Relaxed structures: In0.375Ga0.625As0.125Sb0.875/In0.25Al0.75As0.3125Sb0.6875 on GaSb(001)

Each layer is strained to the substrate's lattice, and an alloy is one quasirandom cell.

A superlattice of the two layers (Al17As10Ga15In16Sb38), relaxed in r2SCAN:
96
Lattice="8.6394 0 0 0 8.6394 0 0 0 37.1974" pbc="T T T"
In 8.515 4.306 0.915
In 4.398 0.043 0.98
In 8.543 0.017 0.951
Ga 4.427 4.297 0.966
Sb 2.24 4.298 2.449
As 6.378 4.301 2.48
Sb 2.144 0.028 2.596
As 6.477 0.023 2.582
Ga 6.44 6.456 3.836
Ga 6.444 2.189 3.903
Ga 2.182 6.44 3.974
Ga 2.177 2.209 4.053
Sb 8.603 6.391 5.364
Sb 4.344 2.163 5.55
Sb 8.599 2.264 5.459
Sb 4.34 6.477 5.462
Ga 4.332 4.358 7.028
Ga 8.617 4.37 7.024
Ga 4.33 8.6 7.032
In 8.625 8.609 7.042
Sb 2.157 4.403 8.54
Sb 6.475 4.411 8.546
Sb 6.373 8.55 8.659
Sb 2.262 8.558 8.657
In 6.443 2.2 10.21
Ga 2.197 6.441 10.225
Ga 6.444 6.44 10.204
In 2.205 2.2 10.259
Sb 8.619 6.469 11.686
Sb 4.347 6.37 11.803
Sb 8.616 2.153 11.894
Sb 4.356 2.269 12.009
Ga 4.422 4.378 13.543
In 8.551 4.375 13.53
In 4.419 8.581 13.51
In 8.533 8.567 13.524
As 6.381 4.356 15.048
Sb 2.265 4.36 15.068
Sb 2.164 8.607 15.131
As 6.469 8.608 15.151
Ga 6.438 2.189 16.404
Ga 6.439 6.452 16.466
Ga 2.201 2.174 16.555
Ga 2.2 6.471 16.638
Sb 8.602 2.246 17.935
Sb 8.598 6.389 18
Sb 4.363 2.141 18.069
Sb 4.367 6.495 18.129
In 8.554 0.019 19.608
Al 4.334 4.301 19.612
Al 8.632 4.295 19.591
Al 4.426 0.015 19.685
As 6.407 0.014 21.125
Sb 6.491 4.301 21.125
Sb 2.228 0.024 21.203
Sb 2.155 4.291 21.155
Al 2.15 6.472 22.683
In 6.483 6.583 22.731
In 6.469 2.051 22.773
Al 2.167 2.164 22.771
Sb 4.201 6.509 24.318
Sb 0.094 2.117 24.414
Sb 4.225 2.124 24.424
Sb 0.115 6.515 24.361
Al 4.288 4.361 25.835
Al 0.044 4.334 25.877
Al 0.166 8.616 25.994
Al 4.175 8.588 25.957
Sb 6.461 4.435 27.326
Sb 6.474 8.524 27.328
Sb 2.195 4.328 27.447
As 2.192 8.605 27.461
Al 2.28 2.037 28.845
In 6.367 2.16 28.911
Al 2.183 6.574 28.919
Al 6.465 6.482 29.004
As 0.035 6.458 30.241
Sb 0.117 2.202 30.341
As 4.289 6.518 30.314
As 4.19 2.116 30.407
Al 4.229 4.342 31.616
Al 0.089 4.468 31.697
Al 4.337 8.612 31.744
In 8.616 8.533 31.898
Sb 6.456 4.347 33.024
As 6.325 8.611 33.181
Sb 2.186 4.375 33.338
Sb 2.302 8.606 33.475
In 6.426 2.117 34.692
In 6.382 6.519 34.76
Al 2.193 2.207 34.908
Al 2.217 6.45 35.006
Sb 0.002 2.146 36.367
Sb 8.627 6.498 36.409
Sb 4.306 2.262 36.502
Sb 4.307 6.398 36.604
